Relaxed point defects in NaLiSc2Te4 (P-3m1)

Each is one defect in a periodic cell, named by the atoms that it adds and removes. Nearby atoms may have rearranged, and its site needn't be the most stable one. Unless it was free, the lattice is the bulk crystal's, which may come from another functional.

Sc in place of one Li atom (Li15Na16Sc33Te64, charge +2), relaxed in r2SCAN+rVV10:
128
Lattice="0 0 14.4439 16.6368 0 0 8.3184 14.4079 0" pbc="T T T"
Na 0.001 -0.001 0
Na 4.165 0 0.001
Na 8.319 0 0
Na 12.474 -0.001 -0.001
Na 2.082 3.606 0
Na 6.237 3.601 0.014
Na 10.401 3.6 0.014
Na 14.554 3.606 0.001
Na 4.16 7.203 0.001
Na 8.319 7.205 0.014
Na 12.478 7.204 0
Na 6.237 10.8 0.001
Na 10.402 10.8 0
Te 4.138 2.39 2.115
Te 8.319 2.398 2.081
Te 12.5 2.387 2.113
Te 16.637 2.409 2.087
Te 6.237 6.006 2.082
Te 10.403 6.004 2.081
Te 14.561 6.012 2.079
Te 18.714 6.012 2.08
Te 8.321 9.629 2.114
Te 12.487 9.603 2.08
Te 16.639 9.605 2.082
Te 20.788 9.603 2.079
Te 10.407 13.202 2.086
Te 14.565 13.201 2.081
Te 18.713 13.2 2.078
Te 22.87 13.202 2.087
Sc 0.002 0.001 3.675
Sc 8.322 -0.001 3.766
Sc 6.243 3.604 3.759
Sc 10.396 3.602 3.759
Sc 14.565 3.652 3.757
Sc 18.708 3.652 3.758
Sc 4.159 7.204 3.766
Sc 8.32 7.199 3.759
Sc 12.479 7.204 3.767
Sc 16.636 7.216 3.774
Sc 10.446 10.788 3.759
Sc 14.568 10.799 3.774
Sc 18.707 10.799 3.774
Sc 22.831 10.787 3.759
Sc 12.518 14.376 3.76
Sc 20.759 14.374 3.76
Te 2.061 1.188 5.481
Te 6.242 1.199 5.461
Te 10.401 1.197 5.463
Te 14.577 1.188 5.482
Te 4.158 4.799 5.461
Te 8.32 4.801 5.457
Te 12.48 4.799 5.462
Te 16.636 4.808 5.477
Te 6.24 8.403 5.461
Te 10.398 8.406 5.461
Te 14.557 8.404 5.471
Te 18.717 8.402 5.469
Te 8.319 12.026 5.484
Te 12.483 12.004 5.476
Te 16.638 12.005 5.47
Te 20.792 12.002 5.476
Sc 0.001 -0.001 7.222
Li 4.227 0.005 7.222
Li 8.322 -0.001 7.223
Li 6.249 3.609 7.215
Li 10.389 3.606 7.216
Li 14.527 3.648 7.223
Li 18.737 3.651 7.223
Li 4.158 7.201 7.222
Li 8.32 7.192 7.216
Li 12.478 7.203 7.222
Li 16.636 7.215 7.229
Li 6.21 10.747 7.22
Li 10.431 10.757 7.223
Li 14.568 10.8 7.229
Li 18.707 10.797 7.229
Li 20.744 14.402 7.224
Te 4.164 2.404 8.968
Te 8.319 2.402 8.974
Te 12.473 2.402 8.968
Te 16.637 2.38 8.961
Te 6.239 6.003 8.974
Te 10.399 6.003 8.973
Te 14.559 6 8.984
Te 18.714 6.001 8.983
Te 8.319 9.6 8.968
Te 12.478 9.607 8.983
Te 16.638 9.605 8.988
Te 20.798 9.603 8.984
Te 10.379 13.22 8.962
Te 14.56 13.209 8.983
Te 18.719 13.206 8.983
Te 22.896 13.219 8.962
Sc 4.198 0.032 10.684
Sc 8.32 0 10.679
Sc 12.44 0.031 10.685
Sc 2.126 3.619 10.686
Sc 6.249 3.608 10.67
Sc 10.389 3.608 10.67
Sc 14.51 3.618 10.686
Sc 4.159 7.2 10.679
Sc 8.319 7.191 10.669
Sc 12.478 7.203 10.678
Sc 16.636 7.207 10.687
Sc 6.248 10.755 10.686
Sc 10.391 10.755 10.686
Sc 14.561 10.804 10.686
Sc 18.715 10.802 10.686
Sc 8.318 14.405 10.769
Te 16.636 4.775 12.331
Te 12.456 12.019 12.33
Te 20.819 12.018 12.33
Te 2.088 1.204 12.357
Te 6.244 1.207 12.365
Te 10.394 1.207 12.365
Te 14.551 1.204 12.358
Te 4.167 4.803 12.366
Te 8.319 4.802 12.361
Te 12.469 4.804 12.365
Te 6.242 8.395 12.364
Te 10.395 8.395 12.365
Te 14.553 8.402 12.365
Te 18.72 8.399 12.364
Te 8.32 11.996 12.358
Te 16.637 12.009 12.363
Na 16.637 7.201 14.43
Na 14.555 10.807 14.431
Na 18.719 10.807 14.43

One Na vacancy (Li16Na15Sc32Te64, charge -1), relaxed in r2SCAN+rVV10:
127
Lattice="0 0 14.4439 16.6368 0 0 8.3184 14.4079 0" pbc="T T T"
Na 4.095 0 0
Na 8.318 0 -0.001
Na 12.54 0 -0.001
Na 2.048 3.548 -0.001
Na 14.587 3.548 -0.001
Na 6.232 3.598 0.002
Na 10.404 3.598 0.002
Na 4.159 7.204 0
Na 8.318 7.211 0.001
Na 12.477 7.204 0
Na 6.27 10.861 -0.001
Na 10.366 10.86 0
Te 4.153 2.399 2.085
Te 8.319 2.405 2.082
Te 12.483 2.398 2.085
Te 16.637 2.39 2.083
Te 6.242 6.003 2.081
Te 10.395 6.002 2.081
Te 14.558 5.998 2.076
Te 18.716 5.999 2.076
Te 8.319 9.612 2.085
Te 12.472 9.609 2.076
Te 16.637 9.607 2.074
Te 20.802 9.611 2.076
Te 10.385 13.214 2.082
Te 14.552 13.211 2.076
Te 18.723 13.211 2.075
Te 22.891 13.216 2.081
Sc 0 0.001 3.724
Sc 8.318 -0.001 3.76
Sc 6.228 3.596 3.766
Sc 10.408 3.596 3.766
Sc 14.582 3.586 3.758
Sc 18.69 3.587 3.759
Sc 4.158 7.205 3.76
Sc 8.318 7.215 3.766
Sc 12.478 7.205 3.761
Sc 16.636 7.201 3.757
Sc 10.396 10.837 3.758
Sc 14.554 10.809 3.757
Sc 18.719 10.808 3.757
Sc 22.877 10.837 3.758
Sc 12.45 14.394 3.758
Sc 20.824 14.392 3.758
Te 2.077 1.199 5.466
Te 6.237 1.195 5.455
Te 10.399 1.194 5.455
Te 14.559 1.199 5.466
Te 4.153 4.804 5.455
Te 8.318 4.801 5.46
Te 12.482 4.804 5.455
Te 16.636 4.812 5.469
Te 6.235 8.407 5.455
Te 10.401 8.408 5.455
Te 14.557 8.406 5.455
Te 18.714 8.406 5.455
Te 8.317 12.009 5.467
Te 12.485 12.002 5.47
Te 16.636 12.004 5.455
Te 20.787 12 5.47
Li -0.001 0 7.222
Li 4.156 0.001 7.222
Li 8.318 0 7.222
Li 12.479 -0.001 7.222
Li 2.077 3.6 7.222
Li 6.237 3.602 7.219
Li 10.398 3.601 7.219
Li 14.557 3.6 7.222
Li 4.158 7.204 7.222
Li 8.318 7.205 7.22
Li 12.476 7.204 7.222
Li 16.635 7.203 7.224
Li 6.239 10.808 7.222
Li 10.396 10.808 7.222
Li 14.555 10.807 7.224
Li 18.716 10.806 7.225
Te 4.166 2.408 8.974
Te 8.317 2.404 8.989
Te 12.468 2.406 8.974
Te 16.636 2.399 8.977
Te 6.239 6.003 8.989
Te 10.395 6.002 8.989
Te 14.552 6.001 8.988
Te 18.719 6 8.989
Te 8.317 9.597 8.974
Te 12.471 9.604 8.988
Te 16.635 9.607 8.984
Te 20.8 9.604 8.989
Te 10.395 13.209 8.977
Te 14.554 13.214 8.988
Te 18.716 13.214 8.988
Te 22.877 13.209 8.978
Sc -0.002 -0.001 10.72
Sc 4.13 0.015 10.685
Sc 8.316 0.001 10.683
Sc 12.503 0.014 10.685
Sc 2.076 3.571 10.686
Sc 6.234 3.6 10.686
Sc 10.399 3.6 10.686
Sc 14.557 3.572 10.685
Sc 4.158 7.203 10.683
Sc 8.317 7.207 10.686
Sc 12.475 7.203 10.682
Sc 16.635 7.193 10.677
Sc 6.262 10.822 10.685
Sc 10.372 10.822 10.685
Sc 14.545 10.812 10.677
Sc 18.725 10.812 10.677
Te 2.063 1.192 12.362
Te 6.23 1.197 12.366
Te 10.401 1.197 12.367
Te 14.568 1.194 12.36
Te 4.152 4.797 12.367
Te 8.316 4.801 12.369
Te 12.48 4.798 12.367
Te 16.634 4.797 12.358
Te 6.237 8.41 12.367
Te 10.395 8.409 12.367
Te 14.557 8.405 12.361
Te 18.712 8.406 12.362
Te 8.317 12.019 12.36
Te 12.47 12.01 12.359
Te 16.635 12.004 12.361
Te 20.8 12.009 12.358
Na 16.636 7.197 14.442
Na 14.55 10.81 14.442
Na 18.722 10.81 14.441

One Li vacancy (Li15Na16Sc32Te64, charge -1), relaxed in r2SCAN+rVV10:
127
Lattice="0 0 14.4439 16.6368 0 0 8.3184 14.4079 0" pbc="T T T"
Na 0.001 -0.001 -0.001
Na 8.32 0 0
Na 12.486 0.001 0
Na 2.077 3.595 0
Na 14.563 3.596 0
Na 4.159 7.203 0
Na 12.477 7.203 0
Na 16.638 7.203 0.004
Na 6.241 10.811 -0.001
Na 10.393 10.811 -0.001
Na 14.555 10.806 0.004
Na 18.716 10.807 0.004
Na 12.471 14.406 0
Te 4.171 2.405 2.067
Te 8.321 2.402 2.083
Te 12.472 2.407 2.068
Te 16.641 2.39 2.088
Te 6.242 6.001 2.082
Te 10.397 6.001 2.082
Te 14.556 5.999 2.083
Te 18.721 5.997 2.083
Te 8.318 9.594 2.067
Te 12.473 9.603 2.082
Te 16.639 9.606 2.083
Te 20.802 9.604 2.082
Te 10.391 13.21 2.089
Te 14.558 13.212 2.082
Te 18.722 13.214 2.083
Te 22.885 13.212 2.09
Sc 4.138 0.014 3.769
Sc 8.32 -0.001 3.763
Sc 12.503 0.017 3.77
Sc 2.085 3.571 3.77
Sc 6.239 3.599 3.767
Sc 10.403 3.6 3.767
Sc 14.558 3.573 3.77
Sc 4.159 7.202 3.762
Sc 8.319 7.203 3.767
Sc 12.478 7.202 3.763
Sc 16.639 7.192 3.759
Sc 6.264 10.815 3.769
Sc 10.372 10.815 3.769
Sc 14.546 10.811 3.76
Sc 18.728 10.812 3.76
Sc 8.32 14.406 3.835
Te 2.086 1.201 5.464
Te 6.24 1.198 5.463
Te 10.4 1.199 5.463
Te 14.555 1.203 5.465
Te 4.161 4.798 5.462
Te 8.319 4.799 5.464
Te 12.479 4.802 5.463
Te 16.639 4.798 5.454
Te 6.238 8.401 5.462
Te 10.397 8.402 5.463
Te 14.56 8.404 5.457
Te 18.715 8.405 5.457
Te 8.318 11.997 5.462
Te 12.474 12.006 5.455
Te 16.637 12.003 5.457
Te 20.8 12.008 5.455
Li 12.509 0.005 7.219
Li 2.064 3.575 7.225
Li 6.236 3.596 7.225
Li 10.405 3.598 7.225
Li 14.586 3.578 7.226
Li 4.159 7.202 7.221
Li 8.316 7.206 7.225
Li 12.477 7.203 7.221
Li 16.638 7.199 7.218
Li 6.25 10.826 7.222
Li 10.368 10.822 7.218
Li 14.551 10.807 7.218
Li 18.721 10.809 7.218
Li 12.458 14.402 7.222
Li 16.639 14.406 7.221
Te 4.157 2.398 8.988
Te 8.32 2.402 8.986
Te 12.483 2.4 8.989
Te 16.638 2.408 8.981
Te 6.24 6 8.986
Te 10.395 6.002 8.985
Te 14.557 6.004 8.98
Te 18.717 6.004 8.981
Te 8.316 9.607 8.989
Te 12.476 9.604 8.98
Te 16.635 9.606 8.978
Te 20.795 9.606 8.981
Te 10.403 13.203 8.978
Te 14.558 13.206 8.98
Te 18.718 13.207 8.981
Te 22.872 13.204 8.978
Sc 0.001 -0.001 10.608
Sc 8.319 -0.001 10.68
Sc 6.229 3.593 10.684
Sc 10.41 3.595 10.683
Sc 14.583 3.591 10.674
Sc 18.693 3.591 10.674
Sc 4.159 7.203 10.681
Sc 8.316 7.213 10.684
Sc 12.476 7.204 10.68
Sc 16.636 7.203 10.676
Sc 10.398 10.833 10.673
Sc 14.554 10.806 10.676
Sc 18.716 10.807 10.676
Sc 22.871 10.835 10.674
Sc 12.454 14.389 10.672
Sc 20.82 14.391 10.674
Te 2.072 1.194 12.353
Te 6.236 1.191 12.361
Te 10.399 1.194 12.361
Te 14.566 1.195 12.354
Te 4.154 4.802 12.361
Te 8.318 4.799 12.361
Te 12.483 4.803 12.361
Te 16.637 4.812 12.375
Te 6.234 8.408 12.36
Te 10.399 8.406 12.36
Te 14.558 8.405 12.361
Te 18.713 8.405 12.361
Te 8.315 12.016 12.355
Te 12.484 12 12.375
Te 16.635 12.003 12.361
Te 20.785 12 12.376
Na 6.24 3.599 14.439
Na 10.4 3.601 14.439
Na 8.317 7.204 14.439

Li in place of one Sc atom (Li17Na16Sc31Te64, charge -2), relaxed in r2SCAN+rVV10:
128
Lattice="0 0 14.4439 16.6368 0 0 8.3184 14.4079 0" pbc="T T T"
Na 6.234 3.598 0
Na 10.404 3.598 0
Na 14.594 3.603 0.008
Na 18.678 3.602 0.007
Na 8.319 7.208 0.001
Na 16.637 7.195 0.005
Na 10.418 10.839 0.007
Na 14.552 10.811 0.004
Na 18.725 10.811 0.005
Na 22.86 10.83 0.007
Na 12.461 14.374 0.008
Na 20.815 14.371 0.007
Na 0.001 0 0.102
Te 16.635 2.445 2.044
Te 10.434 13.188 2.044
Te 22.841 13.186 2.044
Te 4.166 2.405 2.054
Te 8.32 2.404 2.063
Te 12.473 2.404 2.054
Te 6.241 6 2.063
Te 10.397 5.999 2.064
Te 14.547 6.006 2.083
Te 18.727 6.007 2.081
Te 8.321 9.596 2.058
Te 12.477 9.595 2.084
Te 16.638 9.607 2.079
Te 20.799 9.596 2.084
Te 14.567 13.215 2.082
Te 18.71 13.217 2.083
Li 0.001 0 3.711
Sc 4.082 0.002 3.744
Sc 12.556 0.002 3.745
Sc 2.041 3.535 3.742
Sc 14.594 3.533 3.744
Sc 6.28 10.873 3.746
Sc 10.361 10.875 3.745
Sc 8.319 0.009 3.756
Sc 6.226 3.593 3.752
Sc 10.414 3.591 3.752
Sc 4.163 7.2 3.755
Sc 8.318 7.215 3.751
Sc 12.472 7.197 3.757
Sc 16.638 7.188 3.753
Sc 14.544 10.817 3.753
Sc 18.73 10.817 3.753
Te 6.24 1.199 5.441
Te 10.398 1.199 5.441
Te 4.158 4.801 5.44
Te 8.32 4.799 5.442
Te 12.479 4.8 5.442
Te 6.238 8.401 5.44
Te 10.4 8.403 5.44
Te 2.113 1.221 5.468
Te 14.524 1.22 5.469
Te 16.637 4.803 5.454
Te 14.558 8.405 5.453
Te 18.716 8.405 5.453
Te 8.32 11.967 5.47
Te 12.479 12.007 5.457
Te 16.637 12.008 5.454
Te 20.797 12.007 5.456
Li 0.001 0 6.97
Li 4.119 0.049 7.151
Li 8.319 0.017 7.174
Li 12.52 0.05 7.15
Li 2.101 3.54 7.151
Li 14.538 3.54 7.152
Li 6.228 3.593 7.176
Li 10.411 3.593 7.177
Li 4.174 7.194 7.174
Li 8.32 7.215 7.178
Li 12.465 7.195 7.175
Li 16.638 7.189 7.181
Li 6.304 10.816 7.151
Li 10.336 10.817 7.152
Li 14.546 10.813 7.182
Li 18.73 10.814 7.181
Te 4.167 2.405 8.978
Te 8.319 2.403 8.976
Te 12.472 2.405 8.978
Te 16.637 2.395 8.971
Te 6.242 5.999 8.976
Te 10.397 5.999 8.976
Te 14.551 5.991 8.96
Te 18.724 5.992 8.959
Te 8.319 9.597 8.981
Te 12.467 9.604 8.962
Te 16.639 9.605 8.955
Te 20.81 9.603 8.96
Te 10.393 13.211 8.97
Te 14.554 13.218 8.962
Te 18.723 13.219 8.961
Te 22.881 13.211 8.969
Sc 16.638 7.187 10.644
Sc 14.547 10.812 10.646
Sc 18.731 10.814 10.644
Sc 0 0.001 10.654
Sc 4.141 0.006 10.657
Sc 12.499 0.005 10.658
Sc 2.076 3.582 10.657
Sc 6.23 3.592 10.67
Sc 10.41 3.592 10.67
Sc 14.56 3.581 10.659
Sc 4.157 7.202 10.657
Sc 8.32 7.211 10.67
Sc 12.482 7.202 10.658
Sc 6.251 10.82 10.659
Sc 10.387 10.819 10.658
Sc 16.639 14.404 10.658
Te 2.073 1.196 12.348
Te 14.564 1.196 12.35
Te 16.636 4.802 12.337
Te 14.563 8.405 12.338
Te 18.711 8.407 12.337
Te 8.318 12.016 12.347
Te 12.481 12.006 12.336
Te 16.639 12.001 12.338
Te 20.794 12.005 12.336
Te 6.237 1.192 12.351
Te 10.401 1.193 12.351
Te 4.154 4.799 12.352
Te 8.32 4.798 12.357
Te 12.483 4.8 12.353
Te 6.236 8.407 12.351
Te 10.402 8.406 12.351
Na 12.483 7.207 14.441
Na 20.791 7.207 14.44
Na 16.637 14.401 14.442
